Relaxed structures from a DFT study of Co at the coincidence interface of Ir(111) with Ti-terminated TiN(111)

They can include metastable forms and reference structures, such as a clean host or a free molecule. Learned potentials proposed many of the starting structures, and made any amorphous part.

A periodic cell (CoIr95N39Ti52, net moment 1.9 μB), relaxed in r2SCAN with the first 42 atoms held:
187
Lattice="10.8748 0 0 -5.4374 9.4178 0 5.4374 -3.1393 22.7769" pbc="T T T"
N 8.325 -2.415 18.509
N 11.258 -1.698 18.538
N 14.237 -1.001 18.509
N 6.295 -0.256 18.518
N 9.211 0.513 18.538
N 12.149 1.181 18.538
N 10.056 3.412 18.509
N 2.066 4.091 18.518
N 7.945 5.579 18.518
N -0.002 6.277 18.484
N 4.222 1.892 18.575
N 7.121 2.71 18.575
N 4.963 4.812 18.575
Ti 12.946 -2.128 19.702
Ti 5.066 -1.48 19.694
Ti 7.995 -0.733 19.702
Ti 10.873 -0.001 19.678
Ti 2.955 0.66 19.691
Ti 5.984 1.402 19.691
Ti 8.822 2.229 19.691
Ti 11.678 2.857 19.702
Ti 3.658 3.531 19.691
Ti 6.664 4.481 19.691
Ti 9.62 5.127 19.694
Ti 1.621 5.767 19.694
Ti 4.53 6.526 19.691
Ir 9.544 -0.803 21.832
Ir 12.232 -0.751 21.832
Ir 10.843 1.551 21.832
Ir -0.002 6.277 21.841
Ir 4.015 -0.765 21.875
Ir 6.721 -0.771 21.879
Ir 8.104 1.493 21.891
Ir 2.676 1.65 21.891
Ir 9.526 3.86 21.875
Ir 1.407 3.979 21.879
Ir 8.178 6.206 21.879
Ir 2.766 6.319 21.875
Ir 5.526 6.272 21.891
Ir 5.365 1.597 22.014
Ir 6.806 3.848 22.014
Ir 4.136 3.97 22.014
Ir -0.025 1.563 1.386
Ir 2.701 1.571 1.369
Ir 5.458 1.571 1.368
Ir 8.159 1.558 1.369
Ir -1.407 3.925 1.407
Ir 1.318 3.899 1.4
Ir 4.064 3.903 1.368
Ir 6.779 3.945 1.368
Ir 2.737 6.242 1.407
Ir -2.726 6.325 1.402
Ir -0.003 6.28 1.445
Ir 5.441 6.291 1.37
Ir 1.396 8.614 1.401
Ir 4.091 8.62 1.386
Ir -4.079 8.657 1.386
Ir -1.342 8.671 1.406
Ir 1.35 0.796 3.591
Ir 4.077 0.802 3.6
Ir 6.796 0.784 3.599
Ir 9.506 0.779 3.592
Ir -0.024 3.134 3.603
Ir 2.71 3.14 3.598
Ir 5.433 3.141 3.594
Ir 8.137 3.137 3.602
Ir -1.373 5.5 3.614
Ir 1.356 5.485 3.613
Ir 4.084 5.485 3.601
Ir 6.793 5.499 3.598
Ir 2.731 7.837 3.602
Ir 5.441 7.85 3.592
Ir -2.722 7.872 3.603
Ir 0.003 7.857 3.612
Ir 2.716 0.002 5.816
Ir 5.45 0.005 5.815
Ir 8.165 0.005 5.814
Ir 10.87 0.004 5.818
Ir 1.348 2.346 5.815
Ir 4.077 2.35 5.824
Ir 6.796 2.365 5.823
Ir 9.51 2.362 5.816
Ir -0.012 4.715 5.821
Ir 2.707 4.696 5.815
Ir 5.424 4.713 5.823
Ir 8.14 4.728 5.816
Ir -1.36 7.073 5.82
Ir 1.355 7.059 5.819
Ir 4.07 7.065 5.816
Ir 6.784 7.079 5.815
Co -0.01 6.285 7.93
Ir 4.111 -0.759 8.005
Ir 6.829 -0.778 8.001
Ir 9.521 -0.802 8.041
Ir 12.242 -0.76 8.042
Ir 2.728 1.572 8.044
Ir 5.455 1.582 8.036
Ir 8.146 1.59 8.042
Ir 10.845 1.577 8.042
Ir 1.336 3.896 8.004
Ir 4.068 3.905 8.035
Ir 6.774 3.945 8.036
Ir 9.474 3.954 8.006
Ir 2.709 6.24 8.002
Ir 5.419 6.271 8.041
Ir 8.128 6.315 8.003
Ir 1.263 5.484 10.127
Ir -1.345 5.582 10.134
Ir 0.049 7.794 10.129
Ir 1.325 0.808 10.349
Ir 4.142 0.777 10.311
Ir 6.849 0.77 10.316
Ir 9.508 0.759 10.344
Ir 2.664 3.108 10.319
Ir 5.432 3.145 10.345
Ir -0.089 3.163 10.287
Ir 8.127 3.215 10.31
Ir 4.017 5.447 10.308
Ir 6.773 5.559 10.32
Ir 2.733 7.775 10.281
Ir -2.669 7.917 10.289
Ir 5.458 7.871 10.346
Ti 4.892 -1.401 12.469
Ti 7.921 -0.668 12.495
Ti 10.873 -0.008 12.505
Ti 2.876 0.728 12.484
Ti 5.804 1.474 12.493
Ti 8.797 2.121 12.482
Ti 0.899 2.88 12.495
Ti 3.814 3.641 12.493
Ti 6.689 4.284 12.494
Ti 9.634 4.925 12.467
Ti 1.789 5.864 12.465
Ti 4.637 6.549 12.483
Ti 7.488 7.185 12.494
N 9.597 -1.19 13.644
N 12.534 -0.519 13.645
N 10.485 1.69 13.645
N 0.466 4.598 13.594
N -1.684 6.706 13.595
N 1.217 7.511 13.591
N 4.577 0.249 13.664
N 7.508 0.993 13.675
N 2.544 2.409 13.675
N 5.436 3.135 13.704
N 8.363 3.834 13.664
N 3.369 5.318 13.665
N 6.255 6 13.677
Ti 3.332 -0.983 14.849
Ti 6.262 -0.241 14.84
Ti 10.051 3.373 14.849
Ti 2.099 4.107 14.842
Ti 7.946 5.538 14.841
Ti -0.001 6.273 14.787
Ti 2.923 7.014 14.847
Ti 11.276 -1.701 14.868
Ti 9.201 0.495 14.867
Ti 12.14 1.194 14.868
Ti 4.187 1.921 14.861
Ti 7.111 2.661 14.86
Ti 5.01 4.824 14.861
N 12.957 -2.189 16.084
N 5.015 -1.459 16.068
N 7.938 -0.716 16.083
N 10.873 -0.004 16.092
N 2.933 0.706 16.097
N 5.858 1.448 16.11
N 8.791 2.183 16.097
N 11.724 2.895 16.084
N 3.764 3.614 16.11
N 6.687 4.345 16.11
N 9.625 5.069 16.068
N 1.667 5.797 16.068
N 4.583 6.517 16.097
Ti 6.684 -1.929 17.321
Ti 9.605 -1.201 17.315
Ti 12.545 -0.502 17.316
Ti 4.609 0.23 17.34
Ti 7.541 0.974 17.33
Ti 10.469 1.695 17.314
Ti 2.508 2.395 17.331
Ti 8.365 3.874 17.34
Ti 0.425 4.588 17.322
Ti 3.333 5.305 17.339
Ti 6.257 6.042 17.33
Ti 9.199 6.749 17.323
Ti 5.436 3.137 17.377

A periodic cell (CoIr95N39Ti52, net moment 2.1 μB), relaxed in r2SCAN with the first 42 atoms held:
187
Lattice="10.8748 0 0 -5.4374 9.4178 0 5.4374 -3.1393 22.7769" pbc="T T T"
N 8.325 -2.415 18.509
N 11.258 -1.698 18.538
N 14.237 -1.001 18.509
N 6.295 -0.256 18.518
N 9.211 0.513 18.538
N 12.149 1.181 18.538
N 10.056 3.412 18.509
N 2.066 4.091 18.518
N 7.945 5.579 18.518
N -0.002 6.277 18.484
N 4.222 1.892 18.575
N 7.121 2.71 18.575
N 4.963 4.812 18.575
Ti 12.946 -2.128 19.702
Ti 5.066 -1.48 19.694
Ti 7.995 -0.733 19.702
Ti 10.873 -0.001 19.678
Ti 2.955 0.66 19.691
Ti 5.984 1.402 19.691
Ti 8.822 2.229 19.691
Ti 11.678 2.857 19.702
Ti 3.658 3.531 19.691
Ti 6.664 4.481 19.691
Ti 9.62 5.127 19.694
Ti 1.621 5.767 19.694
Ti 4.53 6.526 19.691
Ir 9.544 -0.803 21.832
Ir 12.232 -0.751 21.832
Ir 10.843 1.551 21.832
Ir -0.002 6.277 21.841
Ir 4.015 -0.765 21.875
Ir 6.721 -0.771 21.879
Ir 8.104 1.493 21.891
Ir 2.676 1.65 21.891
Ir 9.526 3.86 21.875
Ir 1.407 3.979 21.879
Ir 8.178 6.206 21.879
Ir 2.766 6.319 21.875
Ir 5.526 6.272 21.891
Ir 5.365 1.597 22.014
Ir 6.806 3.848 22.014
Ir 4.136 3.97 22.014
Ir -0.023 1.559 1.381
Ir 2.703 1.57 1.368
Ir 5.46 1.571 1.368
Ir 8.163 1.557 1.369
Ir -1.404 3.924 1.407
Ir 1.32 3.898 1.402
Ir 4.066 3.902 1.367
Ir 6.782 3.943 1.368
Ir 2.739 6.242 1.406
Ir -2.72 6.323 1.407
Ir 0 6.279 1.443
Ir 5.44 6.29 1.375
Ir 1.399 8.614 1.401
Ir 4.096 8.621 1.381
Ir -4.079 8.661 1.385
Ir -1.338 8.671 1.406
Ir 1.356 0.794 3.594
Ir 4.08 0.803 3.601
Ir 6.801 0.785 3.598
Ir 9.512 0.78 3.595
Ir -0.017 3.135 3.604
Ir 2.713 3.139 3.598
Ir 5.436 3.141 3.595
Ir 8.141 3.136 3.602
Ir -1.373 5.501 3.61
Ir 1.363 5.48 3.611
Ir 4.092 5.484 3.596
Ir 6.796 5.498 3.598
Ir 2.735 7.836 3.601
Ir -2.718 7.872 3.6
Ir 0.008 7.857 3.611
Ir 5.446 7.851 3.593
Ir 2.719 0.009 5.819
Ir 5.455 0.01 5.814
Ir 8.174 0.007 5.815
Ir 10.879 0.007 5.821
Ir 1.357 2.357 5.834
Ir 4.076 2.353 5.826
Ir 6.802 2.365 5.823
Ir 9.52 2.362 5.821
Ir 0.001 4.699 5.816
Ir 2.71 4.689 5.821
Ir 5.427 4.712 5.819
Ir 8.144 4.724 5.814
Ir -1.362 7.073 5.803
Ir 1.371 7.056 5.804
Ir 4.08 7.059 5.815
Ir 6.786 7.078 5.816
Ir 4.117 -0.757 8.012
Ir 6.84 -0.786 8.008
Ir 9.531 -0.803 8.042
Ir 12.246 -0.754 8.043
Ir 2.735 1.576 8.044
Ir 5.456 1.583 8.034
Ir 8.153 1.589 8.044
Ir 10.857 1.582 8.044
Co 1.34 3.881 7.978
Ir 4.067 3.901 8.027
Ir 6.774 3.94 8.03
Ir 9.483 3.945 8.011
Ir 2.715 6.226 8.003
Ir 0 6.281 7.965
Ir 5.427 6.265 8.039
Ir 8.138 6.316 8.006
Ir 1.3 5.394 10.128
Ir -1.363 5.559 10.173
Ir 0.074 7.814 10.18
Ir 9.509 0.745 10.35
Ir 4.154 0.766 10.314
Ir 6.855 0.765 10.302
Ir -0.091 3.143 10.294
Ir 2.653 3.116 10.286
Ir 5.435 3.138 10.348
Ir 8.127 3.207 10.304
Ir 4.016 5.437 10.294
Ir 6.781 5.555 10.307
Ir 2.754 7.765 10.29
Ir -2.668 7.922 10.291
Ir 5.466 7.87 10.347
Ir 1.329 0.812 10.352
Ti 4.886 -1.411 12.496
Ti 7.912 -0.666 12.49
Ti 10.87 -0.007 12.506
Ti 2.875 0.722 12.484
Ti 5.801 1.473 12.491
Ti 8.797 2.123 12.479
Ti 0.899 2.89 12.49
Ti 3.808 3.637 12.474
Ti 6.687 4.284 12.491
Ti 9.637 4.937 12.498
Ti 1.772 5.887 12.46
Ti 4.63 6.551 12.477
Ti 7.484 7.184 12.492
N 9.593 -1.188 13.641
N 12.531 -0.519 13.646
N 10.485 1.694 13.643
N 0.468 4.603 13.601
N -1.692 6.703 13.61
N 1.21 7.518 13.605
N 4.573 0.251 13.667
N 7.506 0.995 13.672
N 2.543 2.409 13.666
N 5.43 3.135 13.696
N 8.36 3.833 13.666
N 3.358 5.322 13.653
N 6.249 6 13.672
Ti 6.259 -0.235 14.842
Ti 2.099 4.11 14.835
Ti 7.938 5.537 14.845
Ti -0.001 6.273 14.804
Ti 2.921 7.017 14.846
Ti 11.273 -1.701 14.867
Ti 3.327 -0.982 14.854
Ti 9.198 0.496 14.867
Ti 12.137 1.194 14.867
Ti 4.184 1.925 14.859
Ti 7.109 2.663 14.858
Ti 10.05 3.37 14.851
Ti 5.004 4.825 14.854
N 12.953 -2.189 16.086
N 5.013 -1.456 16.072
N 7.937 -0.715 16.083
N 10.871 -0.003 16.09
N 2.93 0.709 16.097
N 5.855 1.45 16.109
N 8.789 2.183 16.096
N 11.724 2.896 16.083
N 3.762 3.616 16.107
N 6.682 4.344 16.11
N 9.622 5.068 16.072
N 1.668 5.797 16.069
N 4.581 6.517 16.095
Ti 6.684 -1.928 17.322
Ti 9.604 -1.2 17.315
Ti 12.544 -0.501 17.316
Ti 4.608 0.23 17.341
Ti 7.541 0.976 17.33
Ti 10.469 1.695 17.314
Ti 2.507 2.395 17.329
Ti 8.365 3.875 17.34
Ti 0.424 4.587 17.323
Ti 3.331 5.305 17.337
Ti 6.255 6.042 17.329
Ti 9.197 6.749 17.325
Ti 5.435 3.138 17.375

A periodic cell (CoIr95N39Ti52, net moment 2.1 μB), relaxed in r2SCAN with the first 42 atoms held:
187
Lattice="10.8748 0 0 -5.4374 9.4178 0 5.4374 -3.1393 22.7769" pbc="T T T"
N 8.325 -2.415 18.509
N 11.258 -1.698 18.538
N 14.237 -1.001 18.509
N 6.295 -0.256 18.518
N 9.211 0.513 18.538
N 12.149 1.181 18.538
N 10.056 3.412 18.509
N 2.066 4.091 18.518
N 7.945 5.579 18.518
N -0.002 6.277 18.484
N 4.222 1.892 18.575
N 7.121 2.71 18.575
N 4.963 4.812 18.575
Ti 12.946 -2.128 19.702
Ti 5.066 -1.48 19.694
Ti 7.995 -0.733 19.702
Ti 10.873 -0.001 19.678
Ti 2.955 0.66 19.691
Ti 5.984 1.402 19.691
Ti 8.822 2.229 19.691
Ti 11.678 2.857 19.702
Ti 3.658 3.531 19.691
Ti 6.664 4.481 19.691
Ti 9.62 5.127 19.694
Ti 1.621 5.767 19.694
Ti 4.53 6.526 19.691
Ir 9.544 -0.803 21.832
Ir 12.232 -0.751 21.832
Ir 10.843 1.551 21.832
Ir -0.002 6.277 21.841
Ir 4.015 -0.765 21.875
Ir 6.721 -0.771 21.879
Ir 8.104 1.493 21.891
Ir 2.676 1.65 21.891
Ir 9.526 3.86 21.875
Ir 1.407 3.979 21.879
Ir 8.178 6.206 21.879
Ir 2.766 6.319 21.875
Ir 5.526 6.272 21.891
Ir 5.365 1.597 22.014
Ir 6.806 3.848 22.014
Ir 4.136 3.97 22.014
Ir -0.025 1.557 1.386
Ir 2.698 1.569 1.369
Ir 5.454 1.57 1.367
Ir 8.154 1.554 1.373
Ir -1.408 3.927 1.411
Ir 1.316 3.897 1.401
Ir 4.06 3.9 1.368
Ir 6.775 3.944 1.367
Ir 2.734 6.24 1.407
Ir -2.729 6.324 1.401
Ir -0.006 6.277 1.443
Ir 5.439 6.29 1.37
Ir 1.393 8.611 1.4
Ir 4.092 8.618 1.382
Ir -4.084 8.656 1.381
Ir -1.345 8.669 1.408
Ir 1.345 0.793 3.594
Ir 4.073 0.797 3.602
Ir 6.793 0.784 3.594
Ir 9.502 0.776 3.592
Ir -0.029 3.13 3.601
Ir 2.708 3.134 3.599
Ir 5.428 3.136 3.596
Ir 8.13 3.133 3.6
Ir -1.381 5.495 3.611
Ir 1.353 5.481 3.612
Ir 4.081 5.481 3.599
Ir 6.786 5.496 3.598
Ir 2.724 7.836 3.601
Ir 5.437 7.847 3.593
Ir -2.725 7.87 3.601
Ir -0.003 7.859 3.611
Ir 2.717 -0.004 5.828
Ir 5.431 -0.001 5.833
Ir 8.155 0.005 5.812
Ir 10.866 0.001 5.818
Ir 1.345 2.335 5.816
Ir 4.07 2.336 5.828
Ir 6.787 2.355 5.821
Ir 9.499 2.355 5.818
Ir -0.024 4.701 5.803
Ir 2.704 4.686 5.815
Ir 5.418 4.707 5.822
Ir 8.13 4.723 5.812
Ir -1.375 7.083 5.812
Ir 1.352 7.063 5.805
Ir 4.066 7.061 5.818
Ir 6.779 7.078 5.815
Co 4.1 -0.757 7.988
Ir 6.822 -0.786 8
Ir 9.512 -0.804 8.041
Ir 12.233 -0.766 8.039
Ir 2.726 1.559 8.046
Ir 5.441 1.575 8.028
Ir 8.131 1.579 8.043
Ir 10.842 1.567 8.042
Ir 1.324 3.887 8.007
Ir 4.063 3.894 8.036
Ir 6.763 3.936 8.03
Ir 9.46 3.949 8.011
Ir 2.703 6.234 8.011
Ir -0.021 6.287 7.967
Ir 5.415 6.268 8.043
Ir 8.12 6.322 8
Ir 0.024 7.844 10.136
Ir 1.279 5.454 10.178
Ir -1.39 5.583 10.172
Ir 1.325 0.797 10.344
Ir 4.138 0.754 10.297
Ir 6.832 0.755 10.303
Ir 9.501 0.751 10.347
Ir -0.102 3.147 10.291
Ir 2.657 3.104 10.318
Ir 8.116 3.208 10.302
Ir 4.009 5.443 10.301
Ir 6.765 5.558 10.309
Ir 2.738 7.77 10.293
Ir -2.662 7.934 10.254
Ir 5.423 3.145 10.351
Ir 5.45 7.866 10.353
Ti 4.894 -1.408 12.478
Ti 7.928 -0.664 12.494
Ti 10.876 -0.006 12.505
Ti 2.881 0.732 12.481
Ti 5.809 1.479 12.489
Ti 8.806 2.127 12.481
Ti 0.905 2.887 12.493
Ti 3.817 3.648 12.492
Ti 6.695 4.286 12.491
Ti 9.653 4.934 12.491
Ti 1.788 5.872 12.492
Ti 4.64 6.551 12.481
Ti 7.495 7.185 12.464
N 9.602 -1.187 13.644
N 12.539 -0.518 13.638
N 10.49 1.694 13.645
N 0.477 4.6 13.611
N -1.683 6.706 13.602
N 1.218 7.519 13.598
N 4.58 0.251 13.658
N 7.511 0.998 13.671
N 2.549 2.412 13.676
N 5.44 3.138 13.7
N 8.369 3.836 13.663
N 3.375 5.323 13.67
N 6.264 6.005 13.67
Ti 3.334 -0.982 14.844
Ti 6.264 -0.235 14.839
Ti 2.105 4.107 14.846
Ti 7.947 5.541 14.837
Ti 0.003 6.277 14.803
Ti 11.283 -1.7 14.862
Ti 9.204 0.498 14.866
Ti 12.144 1.196 14.867
Ti 4.19 1.924 14.859
Ti 7.115 2.665 14.859
Ti 10.055 3.373 14.854
Ti 5.014 4.826 14.86
Ti 2.931 7.019 14.852
N 12.959 -2.187 16.083
N 5.016 -1.455 16.069
N 7.94 -0.713 16.084
N 10.875 -0.003 16.09
N 2.935 0.707 16.095
N 5.859 1.45 16.109
N 8.792 2.184 16.097
N 11.727 2.894 16.086
N 3.768 3.615 16.111
N 6.689 4.346 16.11
N 9.626 5.07 16.071
N 1.671 5.799 16.072
N 4.588 6.519 16.097
Ti 6.685 -1.928 17.322
Ti 9.607 -1.2 17.315
Ti 12.546 -0.501 17.315
Ti 4.609 0.23 17.339
Ti 7.543 0.975 17.329
Ti 10.47 1.695 17.315
Ti 2.51 2.394 17.331
Ti 8.367 3.876 17.34
Ti 0.426 4.588 17.324
Ti 3.334 5.306 17.34
Ti 6.257 6.042 17.329
Ti 9.198 6.75 17.323
Ti 5.437 3.138 17.377

A periodic cell (CoIr95N39Ti52, net moment 1.6 μB), relaxed in r2SCAN with the first 42 atoms held:
187
Lattice="10.8748 0 0 -5.4374 9.4178 0 5.4374 -3.1393 22.7769" pbc="T T T"
N 8.325 -2.415 18.509
N 11.258 -1.698 18.538
N 14.237 -1.001 18.509
N 6.295 -0.256 18.518
N 9.211 0.513 18.538
N 12.149 1.181 18.538
N 10.056 3.412 18.509
N 2.066 4.091 18.518
N 7.945 5.579 18.518
N -0.002 6.277 18.484
N 4.222 1.892 18.575
N 7.121 2.71 18.575
N 4.963 4.812 18.575
Ti 12.946 -2.128 19.702
Ti 5.066 -1.48 19.694
Ti 7.995 -0.733 19.702
Ti 10.873 -0.001 19.678
Ti 2.955 0.66 19.691
Ti 5.984 1.402 19.691
Ti 8.822 2.229 19.691
Ti 11.678 2.857 19.702
Ti 3.658 3.531 19.691
Ti 6.664 4.481 19.691
Ti 9.62 5.127 19.694
Ti 1.621 5.767 19.694
Ti 4.53 6.526 19.691
Ir 9.544 -0.803 21.832
Ir 12.232 -0.751 21.832
Ir 10.843 1.551 21.832
Ir -0.002 6.277 21.841
Ir 4.015 -0.765 21.875
Ir 6.721 -0.771 21.879
Ir 8.104 1.493 21.891
Ir 2.676 1.65 21.891
Ir 9.526 3.86 21.875
Ir 1.407 3.979 21.879
Ir 8.178 6.206 21.879
Ir 2.766 6.319 21.875
Ir 5.526 6.272 21.891
Ir 5.365 1.597 22.014
Ir 6.806 3.848 22.014
Ir 4.136 3.97 22.014
Ir -0.017 1.565 1.383
Ir 2.708 1.575 1.369
Ir 5.466 1.576 1.368
Ir 8.168 1.563 1.37
Ir -1.399 3.93 1.408
Ir 1.325 3.904 1.401
Ir 4.071 3.908 1.368
Ir 6.787 3.95 1.368
Ir 2.745 6.248 1.407
Ir -2.719 6.33 1.404
Ir 0.004 6.285 1.444
Ir 5.45 6.298 1.372
Ir 1.405 8.618 1.401
Ir 4.103 8.627 1.383
Ir -4.073 8.664 1.386
Ir -1.334 8.676 1.407
Ir 1.365 0.806 3.597
Ir 4.091 0.812 3.6
Ir 6.809 0.795 3.599
Ir 9.519 0.789 3.594
Ir -0.011 3.144 3.602
Ir 2.725 3.149 3.597
Ir 8.149 3.146 3.602
Ir 5.445 3.15 3.596
Ir -1.363 5.508 3.613
Ir 1.371 5.492 3.613
Ir 4.099 5.492 3.598
Ir 6.805 5.507 3.599
Ir 2.744 7.847 3.599
Ir -2.706 7.879 3.607
Ir 0.018 7.869 3.61
Ir 5.454 7.858 3.598
Ir 2.735 0.019 5.821
Ir 5.469 0.022 5.817
Ir 8.186 0.02 5.815
Ir 10.89 0.018 5.82
Ir 1.369 2.356 5.816
Ir 4.093 2.363 5.826
Ir 6.813 2.378 5.824
Ir 9.526 2.374 5.82
Ir 0.007 4.719 5.809
Ir 2.729 4.706 5.815
Ir 5.441 4.724 5.825
Ir 8.153 4.738 5.818
Ir -1.351 7.092 5.804
Ir 1.385 7.076 5.804
Ir 4.098 7.079 5.809
Ir 6.8 7.09 5.819
Ir 6.857 -0.766 8.013
Ir 9.548 -0.787 8.042
Ir 4.135 -0.742 8.022
Ir 12.262 -0.745 8.048
Ir 5.473 1.6 8.036
Ir 8.167 1.605 8.045
Ir 10.869 1.594 8.046
Ir 1.351 3.927 8.024
Ir 4.088 3.921 8.041
Ir 6.794 3.956 8.035
Ir 9.498 3.973 8.023
Ir 0.028 6.298 7.983
Ir 2.737 6.252 8.011
Ir 5.445 6.283 8.046
Ir 8.159 6.334 8.015
Ir 2.744 1.593 8.051
Co 1.331 5.479 10.075
Ir -1.321 5.593 10.192
Ir 0.117 7.827 10.19
Ir 4.164 0.795 10.317
Ir 6.88 0.791 10.313
Ir 9.536 0.776 10.35
Ir 2.671 3.148 10.308
Ir -0.057 3.187 10.29
Ir 8.157 3.245 10.313
Ir 4.025 5.465 10.295
Ir 6.807 5.578 10.318
Ir 2.772 7.786 10.274
Ir -2.645 7.942 10.304
Ir 1.347 0.831 10.358
Ir 5.451 3.162 10.351
Ir 5.483 7.886 10.352
Ti 1.749 5.858 12.406
Ti 4.88 -1.436 12.496
Ti 7.892 -0.679 12.488
Ti 10.866 -0.015 12.509
Ti 2.873 0.712 12.489
Ti 5.793 1.465 12.494
Ti 8.78 2.111 12.482
Ti 0.891 2.862 12.498
Ti 3.804 3.644 12.488
Ti 6.681 4.28 12.495
Ti 9.618 4.914 12.497
Ti 4.62 6.55 12.478
Ti 7.481 7.18 12.496
N 9.58 -1.193 13.639
N 12.527 -0.525 13.65
N 10.471 1.682 13.648
N 0.456 4.586 13.586
N 3.341 5.322 13.64
N 9.174 6.689 13.617
N 1.207 7.494 13.595
N 4.569 0.236 13.667
N 7.496 0.983 13.676
N 2.54 2.402 13.671
N 5.426 3.129 13.7
N 8.347 3.82 13.675
N 6.241 5.996 13.674
Ti 6.253 -0.248 14.839
Ti 2.089 4.106 14.83
Ti 7.931 5.531 14.848
Ti -0.005 6.259 14.796
Ti 2.907 7.005 14.834
Ti 11.267 -1.707 14.868
Ti 3.323 -0.989 14.858
Ti 9.191 0.488 14.865
Ti 12.133 1.187 14.87
Ti 4.179 1.917 14.861
Ti 7.1 2.654 14.86
Ti 10.042 3.361 14.852
Ti 4.997 4.821 14.856
N 12.949 -2.193 16.087
N 5.01 -1.464 16.071
N 7.933 -0.723 16.082
N 10.866 -0.008 16.092
N 2.928 0.704 16.099
N 5.851 1.442 16.11
N 8.784 2.177 16.099
N 11.72 2.892 16.083
N 3.756 3.613 16.107
N 6.676 4.34 16.11
N 9.618 5.063 16.072
N 1.663 5.792 16.064
N 4.574 6.514 16.093
Ti 6.681 -1.93 17.321
Ti 9.601 -1.204 17.315
Ti 12.542 -0.504 17.316
Ti 4.607 0.228 17.341
Ti 7.539 0.973 17.33
Ti 10.467 1.692 17.315
Ti 2.506 2.394 17.328
Ti 8.363 3.873 17.34
Ti 0.422 4.584 17.323
Ti 3.329 5.303 17.335
Ti 6.252 6.04 17.331
Ti 9.197 6.747 17.325
Ti 5.433 3.136 17.376
